Relaxed crystal structures

Zr6Ni16Al7 (Fm-3m), relaxed in r2SCAN:
{"group": "Fm-3m", "cell": {"a": 11.611}, "sites": [["Zr", "24e", 0.2918, 0, 0], ["Ni", "32f", 0.1209, 0.1209, 0.1209], ["Ni", "32f", 0.3303, 0.3303, 0.3303], ["Al", "4a", 0, 0, 0], ["Al", "24d", 0, 0.25, 0.25]]}

Hf6Fe16Si7 (Fm-3m), relaxed in r2SCAN:
{"group": "Fm-3m", "cell": {"a": 11.555}, "sites": [["Hf", "24e", 0.3001, 0, 0], ["Fe", "32f", 0.1202, 0.1202, 0.1202], ["Fe", "32f", 0.3273, 0.3273, 0.3273], ["Si", "4a", 0, 0, 0], ["Si", "24d", 0, 0.25, 0.25]]}

Cr6Ni16Si7 (Fm-3m), relaxed in r2SCAN:
{"group": "Fm-3m", "cell": {"a": 11.031}, "sites": [["Cr", "24e", 0.3084, 0, 0], ["Ni", "32f", 0.1174, 0.1174, 0.1174], ["Ni", "32f", 0.3316, 0.3316, 0.3316], ["Si", "4a", 0, 0, 0], ["Si", "24d", 0, 0.25, 0.25]]}
